Relaxed structures from a DFT study of these cases, among others:
- the reaction Ga(CH3)* + F* + CH4(g) → Ga(CH3)2* + HF(g) at a top Ga atom (originally bonded to 6 F) on GaF3(01-12) at its sixfold site
- the reaction Ga(CH3)2* + F* → Ga vacancy + GaF(CH3)2(g) at a top Ga atom (originally bonded to 6 F) on GaF3(01-12) at its sixfold site
- the reaction Ga* + 3 F* → Ga vacancy + GaF3(g) at a top Ga atom (originally bonded to 6 F) on GaF3(01-12) at its sixfold site
- the reaction Ga* + 3 F* + 2 CH4(g) → Ga vacancy + GaF(CH3)2(g) + 2 HF(g) at a top Ga atom (originally bonded to 6 F) on GaF3(01-12) at its sixfold site
- the vacancy left by removing a top Ga atom (originally bonded to 6 F) and 3 F on GaF3(01-12) at its sixfold site
- the etch reaction GaF3(s) + 2 CH4(g) → GaF(CH3)2(g) + 2 HF(g) of bulk GaF3 (R-3c)
- gaseous GaF(CH3)2
- the reaction Ga(CH3)* + F* + Al(CH3)3(g) → Ga(CH3)2* + AlF(CH3)2(g) at a top Ga atom (originally bonded to 6 F) on GaF3(01-12) at its sixfold site

They can include metastable forms and reference structures, such as a clean host or a free molecule. Learned potentials proposed many of the starting structures, and made any amorphous part.

A slab (C2F142Ga48H6), relaxed in r2SCAN+rVV10 with the first 56 atoms held:
198
Lattice="14.2072 0 0 0.9766 14.1736 0 0 0 30" pbc="T T F"
F 6.819 0.623 6
F 13.922 0.623 6
F 3.511 4.167 6.001
F 10.614 4.166 6
F 7.306 7.71 6
F 14.411 7.71 6
F 3.999 11.253 6
F 11.103 11.253 6
F 2.131 0.551 7.268
F 9.235 0.551 7.268
F 4.355 1.89 7.332
F 11.459 1.89 7.331
F 5.927 4.095 7.269
F 13.031 4.095 7.268
F 1.047 5.433 7.332
F 8.151 5.433 7.331
F 2.62 7.638 7.269
F 9.723 7.638 7.268
F 4.843 8.977 7.332
F 11.947 8.977 7.331
F 6.415 11.182 7.269
F 13.519 11.181 7.269
F 1.536 12.52 7.332
F 8.639 12.52 7.331
Ga 0.254 0.226 7.605
Ga 7.357 0.226 7.605
Ga 4.05 3.77 7.606
Ga 11.153 3.77 7.605
Ga 0.742 7.313 7.606
Ga 7.846 7.313 7.605
Ga 4.538 10.857 7.606
Ga 11.642 10.857 7.605
Ga 3.792 0.278 8.02
Ga 10.896 0.278 8.02
Ga 0.484 3.821 8.02
Ga 7.588 3.821 8.02
Ga 4.28 7.365 8.02
Ga 11.384 7.365 8.02
Ga 0.973 10.908 8.02
Ga 8.076 10.908 8.02
F 7.137 2.047 8.249
F 14.241 2.047 8.249
F 2.252 3.317 8.225
F 9.355 3.317 8.225
F 3.829 5.591 8.25
F 10.933 5.591 8.249
F 6.048 6.86 8.226
F 13.151 6.86 8.225
F 7.626 9.134 8.249
F 14.729 9.134 8.25
F 2.74 10.403 8.226
F 9.844 10.403 8.225
F 4.318 12.678 8.249
F 11.421 12.678 8.249
F 6.536 13.947 8.225
F 13.639 13.947 8.225
F 4.576 3.423 9.453
F 11.677 3.45 9.467
F 1.248 7.003 9.476
F 8.389 6.984 9.463
F 12.159 10.533 9.463
F 5.041 10.555 9.481
F 1.749 14.083 9.465
F 8.854 14.069 9.462
F 3.415 0.862 9.717
F 10.515 0.881 9.709
F 7.222 4.418 9.711
F 14.307 4.433 9.702
F 3.944 7.945 9.726
F 11.045 7.962 9.722
F 7.693 11.511 9.706
F 14.804 11.523 9.702
F 1.007 2.251 10.849
F 2.466 4.426 10.844
F 4.844 5.759 10.834
F 6.288 7.969 10.839
F 10.043 11.513 10.829
F 5.759 0.868 10.866
F 12.859 0.901 10.851
F 8.117 2.229 10.865
F 9.573 4.426 10.86
F 11.921 5.794 10.89
F 1.497 9.338 10.882
F 8.622 9.316 10.881
F 2.947 11.541 10.895
F 5.282 12.861 10.93
F 12.39 12.878 10.88
F 13.39 7.988 10.953
Ga 0.456 0.482 11.213
Ga 7.566 0.456 11.211
Ga 4.275 4.014 11.193
Ga 11.374 4.014 11.218
Ga 8.068 7.54 11.216
Ga 11.84 11.1 11.212
Ga 0.996 7.554 11.252
Ga 4.741 11.082 11.261
Ga 4.012 0.47 11.489
Ga 11.123 0.478 11.479
Ga 0.72 4.025 11.457
Ga 7.828 4 11.475
Ga 4.559 7.528 11.52
Ga 11.631 7.564 11.502
Ga 1.19 11.118 11.464
Ga 8.304 11.092 11.463
F 2.197 0.078 11.847
F 9.315 0.053 11.827
F 3.735 2.307 11.834
F 10.835 2.307 11.844
F 6.021 3.572 11.816
F 13.118 3.601 11.828
F 0.419 5.842 11.837
F 7.549 5.826 11.842
F 2.727 7.099 11.802
F 9.82 7.143 11.846
F 4.211 9.382 11.845
F 6.509 10.645 11.81
F 13.584 10.683 11.798
F 8.026 12.921 11.841
F 15.091 12.955 11.819
F 11.316 9.39 11.853
F 7.19 1.092 12.982
F 14.28 1.162 12.974
F 3.915 4.662 12.965
F 11.015 4.659 12.995
F 7.685 8.151 13.007
F 11.424 11.735 12.975
F 0.789 8.171 13.074
F 4.419 11.648 13.078
F 4.529 0.118 13.25
F 11.663 0.139 13.24
F 1.253 3.646 13.204
F 8.398 3.625 13.218
F 5.005 7.256 13.232
F 8.88 10.745 13.205
F 1.704 10.802 13.21
F 12.179 7.237 13.27
F 1.596 5.967 14.331
F 6.786 11.707 14.291
F 13.767 11.697 14.281
F 9.571 1.039 14.407
F 4.922 2.395 14.386
F 6.32 4.537 14.361
F 8.675 5.932 14.431
F 1.89 13.152 14.436
F 2.456 1.024 14.509
F 11.955 2.451 14.476
F 13.4 4.572 14.488
F 10.082 8.056 14.52
F 12.42 9.545 14.538
F 9.163 13.073 14.525
Ga 4.528 4.171 14.603
Ga 7.777 0.695 14.664
Ga 0.63 0.771 14.669
Ga 11.589 4.245 14.678
Ga 8.273 7.71 14.674
H 5.148 8.991 14.73
Ga 11.998 11.342 14.667
Ga 1.254 7.732 14.804
Ga 4.969 11.364 14.824
Ga 1.027 4.251 15.04
Ga 8.505 11.311 15.027
Ga 1.301 11.383 15.036
Ga 4.285 0.698 15.095
Ga 11.353 0.688 15.091
Ga 8.09 4.19 15.066
Ga 11.908 7.757 15.128
F 2.863 3.727 15.264
F 6.146 0.239 15.374
F 13.203 0.335 15.416
F 7.629 2.36 15.446
F 9.94 3.792 15.383
F 13.773 7.31 15.408
F 8.109 9.413 15.363
F 1.009 9.48 15.358
F 10.36 10.894 15.384
F 3.102 11.154 15.374
F 11.887 13.008 15.448
F 0.517 2.434 15.457
F 11.446 5.902 15.466
F 6.705 7.211 15.547
F 2.979 7.806 15.482
F 4.837 13.064 15.516
C 5.212 9.6 15.648
F 4.456 5.671 15.658
Ga 4.864 7.423 16.237
H 6.161 9.569 16.168
H 4.33 9.613 16.283
F 0.815 4.923 16.639
F 14.933 11.862 16.619
F 10.934 1.255 16.685
F 4.011 1.371 16.68
F 7.677 4.775 16.662
F 8.02 11.734 16.652
F 11.572 8.283 16.753
C 4.806 7.381 18.162
H 4.541 6.375 18.479
H 5.79 7.642 18.55
H 4.066 8.092 18.524

A slab (C2F142Ga48H6), relaxed in r2SCAN+rVV10 with the first 56 atoms held:
198
Lattice="14.2072 0 0 0.9766 14.1736 0 0 0 30" pbc="T T F"
F 6.819 0.623 6
F 13.922 0.623 6
F 3.511 4.167 6.001
F 10.614 4.166 6
F 7.306 7.71 6
F 14.411 7.71 6
F 3.999 11.253 6
F 11.103 11.253 6
F 2.131 0.551 7.268
F 9.235 0.551 7.268
F 4.355 1.89 7.332
F 11.459 1.89 7.331
F 5.927 4.095 7.269
F 13.031 4.095 7.268
F 1.047 5.433 7.332
F 8.151 5.433 7.331
F 2.62 7.638 7.269
F 9.723 7.638 7.268
F 4.843 8.977 7.332
F 11.947 8.977 7.331
F 6.415 11.182 7.269
F 13.519 11.181 7.269
F 1.536 12.52 7.332
F 8.639 12.52 7.331
Ga 0.254 0.226 7.605
Ga 7.357 0.226 7.605
Ga 4.05 3.77 7.606
Ga 11.153 3.77 7.605
Ga 0.742 7.313 7.606
Ga 7.846 7.313 7.605
Ga 4.538 10.857 7.606
Ga 11.642 10.857 7.605
Ga 3.792 0.278 8.02
Ga 10.896 0.278 8.02
Ga 0.484 3.821 8.02
Ga 7.588 3.821 8.02
Ga 4.28 7.365 8.02
Ga 11.384 7.365 8.02
Ga 0.973 10.908 8.02
Ga 8.076 10.908 8.02
F 7.137 2.047 8.249
F 14.241 2.047 8.249
F 2.252 3.317 8.225
F 9.355 3.317 8.225
F 3.829 5.591 8.25
F 10.933 5.591 8.249
F 6.048 6.86 8.226
F 13.151 6.86 8.225
F 7.626 9.134 8.249
F 14.729 9.134 8.25
F 2.74 10.403 8.226
F 9.844 10.403 8.225
F 4.318 12.678 8.249
F 11.421 12.678 8.249
F 6.536 13.947 8.225
F 13.639 13.947 8.225
F 4.576 3.423 9.452
F 11.677 3.45 9.467
F 1.247 7.004 9.477
F 8.39 6.983 9.462
F 12.159 10.533 9.462
F 5.04 10.556 9.482
F 1.75 14.083 9.465
F 8.853 14.07 9.463
F 3.415 0.861 9.717
F 10.515 0.881 9.709
F 7.221 4.418 9.711
F 14.307 4.434 9.702
F 3.944 7.945 9.726
F 11.046 7.962 9.723
F 7.693 11.511 9.705
F 14.805 11.524 9.702
F 1.006 2.251 10.848
F 2.466 4.426 10.843
F 4.845 5.758 10.834
F 6.289 7.968 10.839
F 10.042 11.513 10.827
F 5.759 0.867 10.866
F 12.858 0.901 10.85
F 8.117 2.228 10.864
F 9.572 4.426 10.86
F 11.921 5.795 10.891
F 1.498 9.338 10.883
F 8.621 9.315 10.879
F 2.947 11.542 10.896
F 5.282 12.86 10.933
F 12.389 12.878 10.88
F 13.391 7.988 10.957
Ga 0.455 0.482 11.212
Ga 7.565 0.456 11.211
Ga 4.275 4.013 11.192
Ga 11.374 4.015 11.218
Ga 8.069 7.54 11.214
Ga 11.839 11.1 11.211
Ga 0.997 7.555 11.255
Ga 4.741 11.081 11.263
Ga 4.011 0.47 11.49
Ga 11.123 0.478 11.479
Ga 0.72 4.025 11.457
Ga 7.828 4 11.474
Ga 4.559 7.527 11.52
Ga 11.632 7.565 11.503
Ga 1.19 11.119 11.464
Ga 8.303 11.091 11.462
F 2.196 0.079 11.847
F 9.315 0.054 11.827
F 3.735 2.307 11.834
F 10.835 2.308 11.844
F 6.021 3.571 11.815
F 13.118 3.602 11.827
F 0.419 5.842 11.838
F 7.55 5.826 11.842
F 2.728 7.097 11.801
F 9.82 7.143 11.846
F 4.211 9.381 11.846
F 6.508 10.645 11.81
F 13.584 10.681 11.795
F 8.025 12.92 11.841
F 15.091 12.955 11.818
F 11.316 9.39 11.852
F 7.188 1.091 12.982
F 14.28 1.164 12.973
F 3.915 4.662 12.964
F 11.014 4.661 12.994
F 7.685 8.151 13.005
F 11.422 11.735 12.974
F 0.795 8.17 13.078
F 4.418 11.644 13.082
F 11.663 0.14 13.239
F 1.254 3.647 13.203
F 8.399 3.624 13.217
F 5.004 7.256 13.232
F 8.879 10.744 13.205
F 1.707 10.802 13.209
F 4.527 0.118 13.251
F 12.178 7.239 13.272
F 1.601 5.968 14.334
F 6.783 11.702 14.293
F 13.767 11.697 14.266
F 9.568 1.038 14.406
F 4.923 2.394 14.387
F 6.32 4.537 14.356
F 8.676 5.931 14.427
F 1.889 13.154 14.433
F 2.455 1.024 14.509
F 11.952 2.453 14.474
F 13.4 4.574 14.485
F 10.082 8.056 14.527
F 12.421 9.546 14.54
F 9.159 13.072 14.524
Ga 4.528 4.17 14.601
Ga 7.775 0.695 14.664
Ga 0.629 0.773 14.667
Ga 11.589 4.247 14.677
Ga 8.274 7.709 14.671
H 5.154 8.989 14.737
Ga 11.999 11.344 14.666
Ga 1.258 7.733 14.81
Ga 4.965 11.362 14.83
Ga 1.027 4.252 15.038
Ga 8.503 11.309 15.026
Ga 1.297 11.386 15.033
Ga 4.284 0.698 15.096
Ga 11.351 0.691 15.09
Ga 8.089 4.19 15.064
Ga 11.911 7.758 15.131
F 2.862 3.727 15.262
F 6.144 0.238 15.376
F 13.202 0.34 15.414
F 7.628 2.359 15.446
F 9.94 3.796 15.383
F 13.776 7.312 15.408
F 8.104 9.412 15.36
F 1.013 9.482 15.36
F 10.36 10.896 15.381
F 3.096 11.158 15.384
F 11.889 13.01 15.445
F 0.516 2.436 15.456
F 11.448 5.903 15.467
F 6.706 7.208 15.54
F 2.979 7.802 15.502
F 4.838 13.063 15.518
F 4.456 5.669 15.659
C 5.209 9.598 15.655
Ga 4.871 7.418 16.244
H 6.156 9.574 16.18
H 4.324 9.606 16.286
F 0.812 4.923 16.637
F 14.917 11.866 16.611
F 10.929 1.257 16.683
F 4.006 1.376 16.678
F 7.672 4.775 16.658
F 8.021 11.728 16.653
F 11.574 8.285 16.756
C 4.857 7.354 18.168
H 4.67 6.327 18.477
H 5.829 7.677 18.539
H 4.078 8.005 18.56

A slab (C2F142Ga48H6), relaxed in r2SCAN+rVV10 with the first 56 atoms held:
198
Lattice="14.2072 0 0 0.9766 14.1736 0 0 0 30" pbc="T T F"
F 6.819 0.623 6
F 13.922 0.623 6
F 3.511 4.167 6.001
F 10.614 4.166 6
F 7.306 7.71 6
F 14.411 7.71 6
F 3.999 11.253 6
F 11.103 11.253 6
F 2.131 0.551 7.268
F 9.235 0.551 7.268
F 4.355 1.89 7.332
F 11.459 1.89 7.331
F 5.927 4.095 7.269
F 13.031 4.095 7.268
F 1.047 5.433 7.332
F 8.151 5.433 7.331
F 2.62 7.638 7.269
F 9.723 7.638 7.268
F 4.843 8.977 7.332
F 11.947 8.977 7.331
F 6.415 11.182 7.269
F 13.519 11.181 7.269
F 1.536 12.52 7.332
F 8.639 12.52 7.331
Ga 0.254 0.226 7.605
Ga 7.357 0.226 7.605
Ga 4.05 3.77 7.606
Ga 11.153 3.77 7.605
Ga 0.742 7.313 7.606
Ga 7.846 7.313 7.605
Ga 4.538 10.857 7.606
Ga 11.642 10.857 7.605
Ga 3.792 0.278 8.02
Ga 10.896 0.278 8.02
Ga 0.484 3.821 8.02
Ga 7.588 3.821 8.02
Ga 4.28 7.365 8.02
Ga 11.384 7.365 8.02
Ga 0.973 10.908 8.02
Ga 8.076 10.908 8.02
F 7.137 2.047 8.249
F 14.241 2.047 8.249
F 2.252 3.317 8.225
F 9.355 3.317 8.225
F 3.829 5.591 8.25
F 10.933 5.591 8.249
F 6.048 6.86 8.226
F 13.151 6.86 8.225
F 7.626 9.134 8.249
F 14.729 9.134 8.25
F 2.74 10.403 8.226
F 9.844 10.403 8.225
F 4.318 12.678 8.249
F 11.421 12.678 8.249
F 6.536 13.947 8.225
F 13.639 13.947 8.225
F 4.576 3.423 9.452
F 11.677 3.45 9.467
F 1.247 7.005 9.477
F 8.389 6.983 9.462
F 12.16 10.533 9.462
F 5.041 10.555 9.481
F 1.75 14.083 9.465
F 8.854 14.07 9.463
F 3.415 0.862 9.717
F 10.516 0.881 9.709
F 7.221 4.418 9.711
F 14.307 4.433 9.702
F 3.943 7.945 9.726
F 11.045 7.962 9.722
F 7.694 11.51 9.706
F 14.805 11.524 9.702
F 1.007 2.251 10.848
F 2.465 4.426 10.845
F 4.843 5.759 10.833
F 6.287 7.968 10.837
F 10.044 11.513 10.828
F 5.76 0.868 10.867
F 12.859 0.902 10.851
F 8.118 2.228 10.865
F 9.572 4.426 10.86
F 11.921 5.794 10.891
F 1.497 9.338 10.883
F 8.621 9.314 10.881
F 2.948 11.541 10.895
F 5.284 12.861 10.93
F 12.391 12.879 10.88
F 13.389 7.988 10.953
Ga 0.456 0.482 11.213
Ga 7.566 0.455 11.212
Ga 4.275 4.013 11.192
Ga 11.374 4.014 11.218
Ga 8.067 7.539 11.214
Ga 11.841 11.1 11.211
Ga 0.995 7.555 11.254
Ga 4.743 11.082 11.261
Ga 4.012 0.47 11.49
Ga 11.124 0.478 11.479
Ga 0.72 4.025 11.457
Ga 7.828 3.999 11.475
Ga 4.558 7.528 11.519
Ga 11.631 7.565 11.503
Ga 1.191 11.119 11.465
Ga 8.305 11.091 11.463
F 2.197 0.078 11.847
F 9.316 0.053 11.828
F 3.735 2.307 11.834
F 10.835 2.307 11.844
F 6.02 3.571 11.815
F 13.118 3.602 11.828
F 0.418 5.842 11.837
F 7.549 5.825 11.841
F 2.726 7.1 11.803
F 9.819 7.143 11.844
F 4.213 9.382 11.847
F 6.51 10.646 11.811
F 13.585 10.683 11.798
F 8.026 12.919 11.842
F 15.092 12.956 11.818
F 11.317 9.39 11.852
F 7.19 1.088 12.984
F 14.28 1.164 12.973
F 3.916 4.662 12.965
F 11.014 4.66 12.994
F 7.679 8.148 13.005
F 11.426 11.736 12.974
F 0.786 8.172 13.076
F 4.423 11.65 13.078
F 11.664 0.14 13.24
F 1.252 3.647 13.205
F 8.398 3.621 13.218
F 5.004 7.254 13.231
F 8.882 10.744 13.205
F 1.707 10.803 13.209
F 4.53 0.119 13.25
F 12.178 7.239 13.271
F 1.588 5.97 14.332
F 6.79 11.707 14.298
F 13.772 11.699 14.279
F 9.569 1.036 14.41
F 4.925 2.395 14.387
F 6.321 4.538 14.358
F 8.673 5.927 14.424
F 1.893 13.155 14.433
F 2.457 1.025 14.505
F 11.954 2.453 14.475
F 13.399 4.574 14.49
F 10.077 8.052 14.511
F 12.423 9.546 14.537
F 9.161 13.07 14.53
Ga 4.529 4.171 14.603
Ga 7.776 0.693 14.667
Ga 0.632 0.773 14.667
Ga 11.588 4.247 14.678
Ga 8.27 7.705 14.67
H 5.15 8.989 14.715
Ga 12.003 11.344 14.665
Ga 1.247 7.735 14.808
Ga 4.972 11.364 14.823
Ga 1.027 4.252 15.04
Ga 8.51 11.305 15.028
Ga 1.304 11.387 15.036
Ga 4.285 0.699 15.096
Ga 11.354 0.691 15.091
Ga 8.09 4.187 15.065
Ga 11.901 7.76 15.128
F 2.863 3.729 15.261
F 6.145 0.239 15.381
F 13.204 0.337 15.414
F 7.628 2.358 15.447
F 9.94 3.793 15.383
F 13.766 7.319 15.415
F 8.106 9.409 15.357
F 1.01 9.485 15.36
F 10.365 10.891 15.38
F 3.104 11.156 15.375
F 11.89 13.01 15.446
F 0.517 2.436 15.457
F 11.445 5.904 15.467
F 6.705 7.206 15.549
F 2.972 7.803 15.486
F 4.842 13.063 15.518
C 5.211 9.593 15.636
F 4.458 5.671 15.66
Ga 4.862 7.425 16.236
H 6.159 9.563 16.158
H 4.326 9.607 16.267
F 0.818 4.923 16.64
F 14.939 11.872 16.617
F 10.937 1.256 16.686
F 3.999 1.382 16.675
F 7.68 4.775 16.66
F 11.543 8.293 16.747
F 8.038 11.712 16.66
C 4.793 7.385 18.161
H 4.4 6.419 18.474
H 4.146 8.182 18.523
H 5.799 7.517 18.553

A slab (C2F142Ga48H6), relaxed in r2SCAN+rVV10 with the first 56 atoms held:
198
Lattice="14.2072 0 0 0.9766 14.1736 0 0 0 30" pbc="T T F"
F 6.819 0.623 6
F 13.922 0.623 6
F 3.511 4.167 6.001
F 10.614 4.166 6
F 7.306 7.71 6
F 14.411 7.71 6
F 3.999 11.253 6
F 11.103 11.253 6
F 2.131 0.551 7.268
F 9.235 0.551 7.268
F 4.355 1.89 7.332
F 11.459 1.89 7.331
F 5.927 4.095 7.269
F 13.031 4.095 7.268
F 1.047 5.433 7.332
F 8.151 5.433 7.331
F 2.62 7.638 7.269
F 9.723 7.638 7.268
F 4.843 8.977 7.332
F 11.947 8.977 7.331
F 6.415 11.182 7.269
F 13.519 11.181 7.269
F 1.536 12.52 7.332
F 8.639 12.52 7.331
Ga 0.254 0.226 7.605
Ga 7.357 0.226 7.605
Ga 4.05 3.77 7.606
Ga 11.153 3.77 7.605
Ga 0.742 7.313 7.606
Ga 7.846 7.313 7.605
Ga 4.538 10.857 7.606
Ga 11.642 10.857 7.605
Ga 3.792 0.278 8.02
Ga 10.896 0.278 8.02
Ga 0.484 3.821 8.02
Ga 7.588 3.821 8.02
Ga 4.28 7.365 8.02
Ga 11.384 7.365 8.02
Ga 0.973 10.908 8.02
Ga 8.076 10.908 8.02
F 7.137 2.047 8.249
F 14.241 2.047 8.249
F 2.252 3.317 8.225
F 9.355 3.317 8.225
F 3.829 5.591 8.25
F 10.933 5.591 8.249
F 6.048 6.86 8.226
F 13.151 6.86 8.225
F 7.626 9.134 8.249
F 14.729 9.134 8.25
F 2.74 10.403 8.226
F 9.844 10.403 8.225
F 4.318 12.678 8.249
F 11.421 12.678 8.249
F 6.536 13.947 8.225
F 13.639 13.947 8.225
F 4.56 3.429 9.468
F 11.68 3.448 9.463
F 1.247 7.009 9.474
F 8.389 6.979 9.453
F 5.05 10.549 9.473
F 12.164 10.539 9.465
F 1.751 14.082 9.468
F 8.853 14.072 9.467
F 3.424 0.851 9.725
F 10.518 0.881 9.71
F 7.219 4.422 9.708
F 14.317 4.423 9.705
F 3.929 7.939 9.724
F 11.026 7.975 9.711
F 7.699 11.514 9.707
F 14.806 11.524 9.705
F 9.573 4.43 10.842
F 4.829 5.75 10.843
F 6.274 7.96 10.826
F 10.047 11.521 10.842
F 5.761 0.861 10.875
F 12.865 0.903 10.861
F 1.012 2.248 10.857
F 8.121 2.23 10.867
F 2.471 4.427 10.886
F 11.914 5.799 10.871
F 13.373 8.003 10.903
F 1.494 9.346 10.886
F 8.623 9.325 10.859
F 2.956 11.539 10.894
F 12.395 12.885 10.877
F 5.286 12.852 10.96
Ga 0.464 0.483 11.217
Ga 7.57 0.458 11.218
Ga 4.279 4.005 11.227
Ga 11.374 4.02 11.211
Ga 8.061 7.548 11.194
Ga 0.969 7.561 11.25
Ga 4.748 11.065 11.247
Ga 11.848 11.108 11.213
Ga 4.018 0.467 11.504
Ga 11.126 0.485 11.48
Ga 0.718 4.025 11.47
Ga 7.833 4.008 11.469
Ga 4.541 7.518 11.508
Ga 11.625 7.572 11.481
Ga 1.197 11.121 11.468
Ga 8.311 11.092 11.468
F 9.318 0.057 11.834
F 10.832 2.312 11.837
F 6.032 3.56 11.808
F 13.113 3.601 11.827
F 7.55 5.835 11.838
F 14.596 5.845 11.808
F 2.699 7.12 11.815
F 9.813 7.147 11.823
F 4.209 9.371 11.83
F 11.316 9.401 11.841
F 6.513 10.647 11.811
F 13.592 10.703 11.826
F 8.025 12.92 11.848
F 0.896 12.955 11.826
F 2.207 0.07 11.854
F 3.744 2.297 11.861
F 0.09 1.133 12.989
F 7.191 1.097 12.991
F 3.95 4.642 13.019
F 11.007 4.668 12.981
F 0.693 8.201 13.046
F 7.682 8.2 12.961
F 11.437 11.757 12.976
F 4.42 11.582 13.084
F 11.658 0.145 13.243
F 1.241 3.617 13.21
F 8.435 3.645 13.206
F 4.959 7.225 13.222
F 12.191 7.242 13.233
F 8.857 10.748 13.228
F 1.732 10.835 13.221
F 4.547 0.13 13.275
F 1.462 5.956 14.242
F 6.352 4.547 14.287
F 8.719 5.979 14.431
F 10.105 8.145 14.375
F 6.732 11.532 14.396
F 13.796 11.792 14.363
F 9.563 1.015 14.451
F 2.485 1.052 14.492
F 11.929 2.458 14.457
F 13.37 4.56 14.505
F 12.418 9.581 14.484
F 2.011 13.141 14.476
F 9.1 13.06 14.5
F 4.899 2.433 14.558
Ga 8.323 7.772 14.605
Ga 7.764 0.696 14.678
Ga 0.669 0.77 14.683
Ga 4.571 4.246 14.695
Ga 11.565 4.26 14.672
H 3.53 7.682 14.71
Ga 12.021 11.374 14.663
Ga 1.169 7.79 14.788
Ga 4.945 11.26 14.81
Ga 8.092 4.222 15.04
Ga 1.013 4.284 15.031
Ga 1.351 11.401 15.05
Ga 4.276 0.663 15.127
Ga 11.37 0.702 15.094
Ga 11.879 7.795 15.078
Ga 8.528 11.282 15.076
F 2.872 3.867 15.315
F 6.708 7.26 15.345
F 5.32 9.536 15.349
F 0.796 9.612 15.309
F 6.135 0.239 15.404
F 13.233 0.321 15.39
F 7.627 2.38 15.427
F 9.93 3.81 15.399
F 11.403 5.94 15.416
F 13.703 7.344 15.406
F 8.148 9.405 15.436
F 3.202 10.919 15.381
F 10.387 10.912 15.391
F 0.55 2.442 15.461
F 4.836 12.963 15.491
F 11.873 13.034 15.459
C 2.956 7.834 15.641
F 4.684 5.674 15.847
H 2.999 8.811 16.109
Ga 5.086 7.629 16.22
H 2.838 6.976 16.302
F 7.65 4.821 16.623
F 0.793 4.971 16.628
F 3.916 1.184 16.748
F 11.005 1.281 16.696
F 11.467 8.334 16.684
F 8.081 11.798 16.681
F 1.01 11.951 16.673
C 5.399 7.84 18.106
H 5.638 8.88 18.324
H 6.242 7.202 18.371
H 4.518 7.535 18.667
